Relaxed crystal structures

RbSrBi (P4/nmm), relaxed in r2SCAN:
{"group": "P4/nmm", "origin": 2, "cell": {"a": 5.739, "c": 8.761}, "sites": [["Sr", "2a", 0.75, 0.25, 0], ["Rb", "2c", 0.25, 0.25, 0.629], ["Bi", "2c", 0.25, 0.25, 0.2045]]}

RbSrBi (F-43m), relaxed in r2SCAN:
{"group": "F-43m", "cell": {"a": 8.314}, "sites": [["Sr", "4a", 0, 0, 0], ["Rb", "4b", 0.5, 0.5, 0.5], ["Bi", "4c", 0.25, 0.25, 0.25]]}

RbSrBi (P63/mmc), relaxed in r2SCAN:
{"group": "P6_3/mmc", "cell": {"a": 6.03, "c": 7.43}, "sites": [["Rb", "2a", 0, 0, 0], ["Sr", "2c", "1/3", "2/3", 0.25], ["Bi", "2d", "1/3", "2/3", 0.75]]}

RbSrBi (P-6m2), relaxed in r2SCAN:
{"group": "P-6m2", "cell": {"a": 5.613, "c": 5.725}, "sites": [["Rb", "1a", 0, 0, 0], ["Sr", "1d", "1/3", "2/3", 0.5], ["Bi", "1f", "2/3", "1/3", 0.5]]}

RbSrBi (R-3m), relaxed in r2SCAN:
{"group": "R-3m", "cell": {"a": 5.771, "c": 30.197}, "sites": [["Rb", "6c", 0, 0, 0.1295], ["Sr", "6c", 0, 0, 0.3742], ["Bi", "6c", 0, 0, 0.2611]]}

RbSrBi (P4/nmm), relaxed in r2SCAN:
{"group": "P4/nmm", "origin": 2, "cell": {"a": 5.873, "c": 8.525}, "sites": [["Sr", "2a", 0.75, 0.25, 0], ["Rb", "2b", 0.75, 0.25, 0.5], ["Bi", "2c", 0.25, 0.25, 0.2065]]}

RbSrBi (P4/nmm), relaxed in HSE06:
{"group": "P4/nmm", "origin": 2, "cell": {"a": 5.877, "c": 8.526}, "sites": [["Sr", "2a", 0.75, 0.25, 0], ["Rb", "2b", 0.75, 0.25, 0.5], ["Bi", "2c", 0.25, 0.25, 0.2066]]}

RbSrBi (P4/nmm), relaxed in HSE06:
{"group": "P4/nmm", "origin": 2, "cell": {"a": 5.742, "c": 8.768}, "sites": [["Sr", "2a", 0.75, 0.25, 0], ["Rb", "2c", 0.25, 0.25, 0.6291], ["Bi", "2c", 0.25, 0.25, 0.2047]]}

RbSrBi (Pnma), relaxed in r2SCAN:
{"group": "Pnma", "cell": {"a": 9.568, "b": 5.634, "c": 9.858}, "sites": [["Rb", "4c", 0.0129, 0.25, 0.1711], ["Sr", "4c", 0.1477, 0.25, 0.5801], ["Bi", "4c", 0.2923, 0.25, 0.8952]]}
